Relaxed crystal structures

HgSnSbP (Cc), relaxed in r2SCAN+rVV10:
{"group": "Cc", "cell": {"a": 8.766, "b": 8.81, "c": 7.424, "beta": 125.1}, "sites": [["Hg", "4a", 0, 0.1579, 0], ["Sn", "4a", 0.0365, 0.3847, 0.5068], ["Sb", "4a", 0.144, 0.1149, 0.7514], ["P", "4a", 0.1482, 0.3824, 0.257]]}
